Relaxed structures: Fm-3m CaO(100) on Pmc21 AlInN2(010) [wurtzite (10-10)]

5 cells of CaO(100) on 3 of AlInN2(010), with [011] along [100]; the film is strained by −3.0% and −5.0% in the plane and +2.2% along its normal. The learned potential PET-MAD placed the film on the substrate, for up to three pairs of terminations. DFT then relaxed up to 6 Å on each side of the interface, with the rest of the substrate held and the rest of the film rigid, and the same atoms of each slab alone.

The strained slab of Fm-3m CaO(100) alone (40 Ca and 40 O atoms), relaxed in r2SCAN+rVV10:
80
Lattice="3.288 0 0 0 16.1045 0 0 0 30.24" pbc="T T F"
Ca 1.648 0.073 6.589
O 0.004 1.683 6.618
Ca 1.648 3.293 6.589
O 0.004 4.904 6.618
Ca 1.648 6.514 6.589
O 0.004 8.125 6.617
Ca 1.648 9.735 6.589
O 0.004 11.346 6.617
Ca 1.648 12.956 6.589
O 0.004 14.567 6.618
O 1.648 0.073 8.997
Ca 0.004 1.683 9.009
O 1.648 3.294 8.997
Ca 0.004 4.904 9.008
O 1.648 6.515 8.997
Ca 0.004 8.125 9.008
O 1.648 9.736 8.997
Ca 0.004 11.346 9.008
O 1.648 12.957 8.997
Ca 0.004 14.567 9.008
Ca 1.648 0.074 11.443
O 0.004 1.684 11.443
Ca 1.648 3.295 11.443
O 0.004 4.905 11.443
Ca 1.648 6.516 11.443
O 0.004 8.126 11.443
Ca 1.648 9.736 11.443
O 0.004 11.347 11.443
Ca 1.648 12.957 11.443
O 0.004 14.568 11.443
O 1.648 0.074 13.892
Ca 0.004 1.684 13.892
O 1.648 3.295 13.892
Ca 0.004 4.905 13.892
O 1.648 6.516 13.892
Ca 0.004 8.126 13.892
O 1.648 9.736 13.892
Ca 0.004 11.347 13.892
O 1.648 12.957 13.892
Ca 0.004 14.568 13.892
Ca 1.648 0.074 16.341
O 0.004 1.684 16.341
Ca 1.648 3.295 16.341
O 0.004 4.905 16.341
Ca 1.648 6.516 16.341
O 0.004 8.126 16.341
Ca 1.648 9.736 16.341
O 0.004 11.347 16.341
Ca 1.648 12.957 16.341
O 0.004 14.568 16.341
O 1.648 0.074 18.791
Ca 0.004 1.684 18.791
O 1.648 3.295 18.791
Ca 0.004 4.905 18.791
O 1.648 6.516 18.791
Ca 0.004 8.126 18.791
O 1.648 9.736 18.791
Ca 0.004 11.347 18.791
O 1.648 12.957 18.791
Ca 0.004 14.568 18.791
Ca 1.651 0.075 21.231
O 0.004 1.685 21.213
Ca 1.651 3.296 21.231
O 0.004 4.906 21.213
Ca 1.651 6.517 21.231
O 0.004 8.127 21.213
Ca 1.651 9.738 21.231
O 0.004 11.347 21.213
Ca 1.651 12.959 21.231
O 0.004 14.568 21.213
O 1.648 0.071 23.614
O 1.648 3.292 23.614
O 1.648 6.513 23.614
O 1.648 9.734 23.614
O 1.648 12.955 23.614
Ca 0.005 1.682 23.663
Ca 0.005 4.903 23.663
Ca 0.005 8.124 23.663
Ca 0.005 11.345 23.663
Ca 0.005 14.565 23.663
